Relaxed structures: Im-3m Li(111) on Pm-3m TmAu(111)

1 cell of Li(111) on 1 of TmAu(111), with [1-10] along [10-1]; the film is strained by +1.0% and +1.0% in the plane and −0.3% along its normal. The learned potential PET-MAD placed the film on the substrate, for up to three pairs of terminations. DFT then relaxed up to 6 Å on each side of the interface, with the rest of the substrate held and the rest of the film rigid, and the same atoms of each slab alone.

The interface (Au6Li12Tm6), relaxed in r2SCAN+rVV10:
24
Lattice="4.9633 0 0 -2.4816 4.2983 0 0 0 38.4" pbc="T T F"
Tm 4.955 0.003 7.639
Au -0.007 2.869 8.678
Tm 2.477 1.433 9.693
Au 4.959 0 10.591
Tm 0.001 2.865 11.793
Au 2.482 1.433 12.907
Tm -2.472 4.297 13.772
Au 0.043 2.846 14.818
Tm 2.496 1.434 15.859
Au 4.96 0.004 16.758
Tm 0.022 2.876 17.867
Au 2.529 1.412 18.784
Li 0.049 0.166 19.492
Li 0.08 3.532 20.893
Li 2.58 2.019 21.362
Li 0.131 0.671 22.643
Li 0.146 3.572 23.76
Li 2.652 2.148 24.556
Li 0.191 0.732 25.784
Li 0.196 3.6 26.653
Li 2.679 2.171 27.779
Li 0.196 0.738 28.813
Li 0.199 3.611 29.464
Li 2.681 2.178 30.774

The strained slab of Im-3m Li(111) alone (Li12), relaxed in r2SCAN+rVV10:
12
Lattice="4.9633 0 0 -2.4816 4.2983 0 0 0 25.6" pbc="T T F"
Li 0.156 0.738 7.261
Li 0.161 3.605 8.476
Li 2.648 2.175 9.159
Li 0.174 0.753 10.271
Li 0.187 3.629 11.338
Li 2.678 2.208 12.241
Li 0.209 0.789 13.325
Li 0.214 3.658 14.194
Li 2.697 2.229 15.319
Li 0.215 0.796 16.354
Li 0.217 3.668 17.005
Li 2.699 2.236 18.315

The interface (Au6Li12Tm6), relaxed in r2SCAN+rVV10:
24
Lattice="4.9633 0 0 -2.4816 4.2983 0 0 0 38.4" pbc="T T F"
Au 0 2.871 7.571
Tm 2.482 1.437 8.194
Au 4.958 0.001 9.492
Tm -0.001 2.867 10.422
Au 2.483 1.436 11.213
Tm 0 0 12.535
Au -0.013 2.875 13.547
Tm 2.482 1.437 14.531
Au -0.004 0.008 15.467
Tm -0.003 2.874 16.535
Au 2.461 1.455 17.885
Tm 4.95 0.02 18.438
Li 0.024 2.877 19.85
Li 2.513 1.452 20.539
Li 0.05 0.043 21.855
Li 0.078 2.916 22.792
Li 2.569 1.492 23.645
Li 0.107 0.064 24.817
Li 0.117 2.932 25.783
Li 2.604 1.502 26.652
Li 0.124 0.073 27.777
Li 0.123 2.939 28.812
Li 2.606 1.513 29.463
Li 0.126 0.08 30.773
